Relaxed surfaces of Fe3Co4Ga (P4/mmm)

Miller indices refer to the conventional cell with roughly a = 4.0 Å, c = 5.7 Å. A slab's termination, or an adsorbate's site, needn't be the most stable one. Unless it was free, the lattice is the bulk crystal's, which may come from another functional.

A (100) slab (12 Co, 9 Fe and 3 Ga atoms, net moment 45.6 μB), relaxed in r2SCAN with the first 12 atoms held:
24
Lattice="4.0156 0 0 0 5.69 0 0 0 24.179" pbc="T T F"
Ga 2.008 2.845 5.707
Fe 2.008 0 5.871
Co 0 1.414 5.895
Co 0 4.276 5.895
Fe 0 0 7.814
Co 2.008 1.389 7.819
Fe 0 2.845 7.833
Co 2.008 4.301 7.819
Fe 2.008 0 9.836
Co 0 1.386 9.836
Ga 2.008 2.845 9.836
Co 0 4.304 9.836
Fe 0 0 11.838
Co 2.008 1.385 11.839
Fe 0 2.845 11.833
Co 2.008 4.305 11.839
Co 0 1.381 13.846
Ga 2.008 2.845 13.831
Co 0 4.309 13.846
Fe 2.008 0 13.867
Co 2.008 1.395 15.829
Fe 0 2.845 15.794
Co 2.008 4.295 15.829
Fe 0 0 15.856

A (100) slab with H added as an adsorbate (24 Co, 18 Fe, 6 Ga and 1 H atoms, net moment 90.8 μB), relaxed in r2SCAN with the first 24 atoms held:
49
Lattice="4.0156 5.69 0 -4.0156 5.69 0 0 0 24.179" pbc="T T F"
Ga -2.008 2.845 5.707
Ga 2.008 2.845 5.707
Co 0 1.414 5.895
Co 0 4.276 5.895
Fe -2.008 5.69 5.871
Fe 2.008 5.69 5.871
Co 0 7.104 5.895
Co 0 9.966 5.895
Fe 0 0 7.814
Fe 0 2.845 7.833
Co -2.008 4.301 7.819
Co 2.008 4.301 7.819
Fe 0 5.69 7.814
Co -2.008 7.079 7.819
Co 2.008 7.079 7.819
Fe 0 8.535 7.833
Co 0 1.386 9.836
Ga -2.008 2.845 9.836
Ga 2.008 2.845 9.836
Co 0 4.304 9.836
Fe -2.008 5.69 9.836
Fe 2.008 5.69 9.836
Co 0 7.076 9.836
Co 0 9.994 9.836
Fe 0 2.845 11.833
Co -2.008 4.307 11.843
Co 2.009 4.307 11.835
Fe -4.014 5.69 11.838
Fe 0.001 5.69 11.838
Co -2.007 7.073 11.835
Co 2.008 7.073 11.843
Fe 0.002 8.535 11.833
Co 0 1.383 13.848
Ga -2.002 2.845 13.832
Co 0 4.307 13.848
Ga -2.004 8.535 13.814
Fe -2.005 5.699 13.867
Fe 2.01 5.681 13.867
Co 0.002 7.074 13.851
Co 0.002 9.996 13.851
Fe -0.01 2.845 15.826
Co -2.009 4.306 15.817
Co 1.998 4.292 15.829
Co -2.017 7.088 15.829
Co 2.007 7.074 15.817
Fe 0.032 8.535 15.816
Fe -4.014 5.687 15.867
Fe 0.002 5.693 15.867
H 1.659 2.845 16.726

A (100) slab with H added as an adsorbate (24 Co, 18 Fe, 6 Ga and 1 H atoms, net moment 90.5 μB), relaxed in r2SCAN with the first 24 atoms held:
49
Lattice="4.0156 5.69 0 -4.0156 5.69 0 0 0 24.179" pbc="T T F"
Fe 0 0 5.817
Co -2.008 4.295 5.845
Co 2.008 4.295 5.845
Fe 0 5.69 5.817
Co -2.008 7.085 5.845
Co 2.008 7.085 5.845
Fe 0 2.845 5.878
Fe 0 8.535 5.878
Co 0 1.381 7.827
Ga -2.008 2.845 7.842
Ga 2.008 2.845 7.842
Co 0 4.309 7.827
Fe -2.008 5.69 7.807
Fe 2.008 5.69 7.807
Co 0 7.071 7.827
Co 0 9.999 7.827
Fe 0 0 9.836
Fe 0 2.845 9.836
Co -2.008 4.304 9.836
Co 2.008 4.304 9.836
Fe 0 5.69 9.836
Co -2.008 7.076 9.836
Co 2.008 7.076 9.836
Fe 0 8.535 9.836
Co -0.001 1.385 11.829
Ga -2.008 2.845 11.841
Ga 2.007 2.844 11.841
Co 0 4.303 11.834
Fe -2.007 5.69 11.844
Fe 2.004 5.69 11.845
Co 0 7.076 11.834
Co -0.001 9.995 11.829
Fe -0.002 2.84 13.846
Fe 4.013 5.69 13.836
Fe -0.002 8.54 13.846
Co -2.007 4.302 13.854
Co 2.005 4.3 13.855
Fe -0.006 5.69 13.861
Co -2.007 7.078 13.854
Co 2.005 7.079 13.855
Co -0.002 1.393 15.774
Co 0.003 4.27 15.769
Fe -2.012 5.69 15.829
Fe 1.993 5.69 15.815
Co 0.003 7.11 15.769
Co -0.002 9.986 15.774
Ga -2.006 2.845 15.97
Ga -2.006 8.535 15.97
H -3.657 5.69 16.751

A (100) slab with S added as an adsorbate (24 Co, 18 Fe, 6 Ga and 1 S atoms, net moment 91.1 μB), relaxed in r2SCAN with the first 24 atoms held:
49
Lattice="4.0156 5.69 0 -4.0156 5.69 0 0 0 24.179" pbc="T T F"
Ga -2.008 2.845 5.707
Ga 2.008 2.845 5.707
Co 0 1.414 5.895
Co 0 4.276 5.895
Fe -2.008 5.69 5.871
Fe 2.008 5.69 5.871
Co 0 7.104 5.895
Co 0 9.966 5.895
Fe 0 0 7.814
Fe 0 2.845 7.833
Co -2.008 4.301 7.819
Co 2.008 4.301 7.819
Fe 0 5.69 7.814
Co -2.008 7.079 7.819
Co 2.008 7.079 7.819
Fe 0 8.535 7.833
Co 0 1.386 9.836
Ga -2.008 2.845 9.836
Ga 2.008 2.845 9.836
Co 0 4.304 9.836
Fe -2.008 5.69 9.836
Fe 2.008 5.69 9.836
Co 0 7.076 9.836
Co 0 9.994 9.836
Fe 0.002 2.845 11.838
Co -2.006 4.304 11.839
Co 2.009 4.304 11.836
Fe -4.014 5.69 11.839
Fe 0.002 5.69 11.839
Co -2.006 7.076 11.836
Co 2.009 7.076 11.839
Fe 0.001 8.535 11.838
Ga -2.005 2.845 13.83
Fe -2.005 5.699 13.841
Fe 2.01 5.681 13.841
Ga -2.005 8.535 13.83
Co -0.002 1.389 13.859
Co -0.002 4.301 13.859
Co 0.007 7.079 13.859
Co 0.007 9.991 13.859
Co 2.011 4.301 15.799
Co -2.005 4.351 15.828
Fe -4.012 5.69 15.847
Fe 0.004 5.69 15.847
Co 2.011 7.029 15.828
Co -2.005 7.079 15.799
Fe 0.029 2.845 15.905
Fe -0.021 8.535 15.904
S -2.005 2.845 17.4

A (100) slab with S added as an adsorbate (24 Co, 18 Fe, 6 Ga and 1 S atoms, net moment 91 μB), relaxed in r2SCAN with the first 24 atoms held:
49
Lattice="4.0156 5.69 0 -4.0156 5.69 0 0 0 24.179" pbc="T T F"
Ga -2.008 2.845 5.707
Ga 2.008 2.845 5.707
Co 0 1.414 5.895
Co 0 4.276 5.895
Fe -2.008 5.69 5.871
Fe 2.008 5.69 5.871
Co 0 7.104 5.895
Co 0 9.966 5.895
Fe 0 0 7.814
Fe 0 2.845 7.833
Co -2.008 4.301 7.819
Co 2.008 4.301 7.819
Fe 0 5.69 7.814
Co -2.008 7.079 7.819
Co 2.008 7.079 7.819
Fe 0 8.535 7.833
Co 0 1.386 9.836
Ga -2.008 2.845 9.836
Ga 2.008 2.845 9.836
Co 0 4.304 9.836
Fe -2.008 5.69 9.836
Fe 2.008 5.69 9.836
Co 0 7.076 9.836
Co 0 9.994 9.836
Fe -0.002 2.845 11.84
Co -2.009 4.309 11.838
Co 2.006 4.305 11.834
Fe 0.003 5.69 11.844
Fe 4.009 5.69 11.844
Co -2.009 7.071 11.838
Co 2.006 7.075 11.834
Fe -0.002 8.535 11.84
Ga 2.005 2.851 13.81
Ga 2.005 8.529 13.81
Co 0.002 1.372 13.857
Co -0.007 4.318 13.857
Fe -2.01 5.69 13.854
Fe 2.005 5.69 13.872
Co -0.007 7.062 13.857
Co 0.002 10.008 13.857
Fe -0.003 2.845 15.78
Co -2.011 4.227 15.828
Co 2.005 4.314 15.79
Co 2.005 7.066 15.79
Co -2.011 7.153 15.828
Fe -0.003 8.535 15.78
Fe 0.004 5.69 15.968
Fe 4.005 5.69 15.968
S -2.01 5.69 17.435

A (100) slab (24 Co, 18 Fe and 6 Ga atoms, net moment 90.7 μB), relaxed in r2SCAN with the first 24 atoms held:
48
Lattice="4.0156 5.69 0 -4.0156 5.69 0 0 0 24.179" pbc="T T F"
Ga -2.008 2.845 5.707
Ga 2.008 2.845 5.707
Co 0 1.414 5.895
Co 0 4.276 5.895
Fe -2.008 5.69 5.871
Fe 2.008 5.69 5.871
Co 0 7.104 5.895
Co 0 9.966 5.895
Fe 0 0 7.814
Fe 0 2.845 7.833
Co -2.008 4.301 7.819
Co 2.008 4.301 7.819
Fe 0 5.69 7.814
Co -2.008 7.079 7.819
Co 2.008 7.079 7.819
Fe 0 8.535 7.833
Co 0 1.386 9.836
Ga -2.008 2.845 9.836
Ga 2.008 2.845 9.836
Co 0 4.304 9.836
Fe -2.008 5.69 9.836
Fe 2.008 5.69 9.836
Co 0 7.076 9.836
Co 0 9.994 9.836
Fe 0 0 11.839
Fe 0 2.845 11.835
Co -2.008 4.305 11.837
Co 2.008 4.305 11.837
Fe 0 5.69 11.839
Co -2.008 7.075 11.837
Co 2.008 7.075 11.837
Fe 0 8.535 11.835
Co 0 1.381 13.846
Ga -2.008 2.845 13.83
Ga 2.008 2.845 13.828
Co 0 4.309 13.846
Co 0 7.071 13.846
Co 0 9.999 13.846
Fe -2.008 5.69 13.866
Fe 2.008 5.69 13.866
Fe -0.001 2.845 15.8
Co -2.008 4.3 15.82
Co 2.008 4.299 15.82
Co -2.008 7.081 15.82
Co 2.008 7.08 15.82
Fe 0.001 8.535 15.8
Fe 0 0 15.86
Fe 0 5.69 15.86
